Relaxed crystal structures

NbV2 (Fd-3m), relaxed in revTPSS:
{"group": "Fd-3m", "origin": 2, "cell": {"a": 7.097}, "sites": [["Nb", "8a", 0.125, 0.125, 0.125], ["V", "16d", 0.5, 0.5, 0.5]]}

Nb12Sn3Sb (Fm-3), relaxed in r2SCAN:
{"group": "Fm-3", "cell": {"a": 10.597}, "sites": [["Nb", "48h", 0, 0.2492, 0.1237], ["Sb", "4a", 0, 0, 0], ["Sn", "4b", 0.5, 0.5, 0.5], ["Sn", "8c", 0.25, 0.25, 0.25]]}

Nb12Sn2GeSb (Fm-3), relaxed in r2SCAN:
{"group": "Fm-3", "cell": {"a": 10.524}, "sites": [["Nb", "48h", 0, 0.2564, 0.1225], ["Sb", "4a", 0, 0, 0], ["Ge", "4b", 0.5, 0.5, 0.5], ["Sn", "8c", 0.25, 0.25, 0.25]]}

Nb12Sn3Bi (Fm-3), relaxed in r2SCAN:
{"group": "Fm-3", "cell": {"a": 10.637}, "sites": [["Nb", "48h", 0, 0.2535, 0.1251], ["Bi", "4a", 0, 0, 0], ["Sn", "4b", 0.5, 0.5, 0.5], ["Sn", "8c", 0.25, 0.25, 0.25]]}

Nb12AlSnSb2 (Fm-3), relaxed in r2SCAN:
{"group": "Fm-3", "cell": {"a": 10.534}, "sites": [["Nb", "48h", 0, 0.2558, 0.1237], ["Sn", "4a", 0, 0, 0], ["Al", "4b", 0.5, 0.5, 0.5], ["Sb", "8c", 0.25, 0.25, 0.25]]}

Nb12ZnSb3 (Fm-3), relaxed in revTPSS:
{"group": "Fm-3", "cell": {"a": 10.459}, "sites": [["Nb", "48h", 0, 0.2551, 0.1243], ["Sb", "4a", 0, 0, 0], ["Zn", "4b", 0.5, 0.5, 0.5], ["Sb", "8c", 0.25, 0.25, 0.25]]}

Nb12CdSb3 (Fm-3), relaxed in revTPSS:
{"group": "Fm-3", "cell": {"a": 10.522}, "sites": [["Nb", "48h", 0, 0.2493, 0.1263], ["Sb", "4a", 0, 0, 0], ["Cd", "4b", 0.5, 0.5, 0.5], ["Sb", "8c", 0.25, 0.25, 0.25]]}

Nb12CdSb3 (Fm-3), relaxed in r2SCAN:
{"group": "Fm-3", "cell": {"a": 10.572}, "sites": [["Nb", "48h", 0, 0.2487, 0.1266], ["Sb", "4a", 0, 0, 0], ["Cd", "4b", 0.5, 0.5, 0.5], ["Sb", "8c", 0.25, 0.25, 0.25]]}
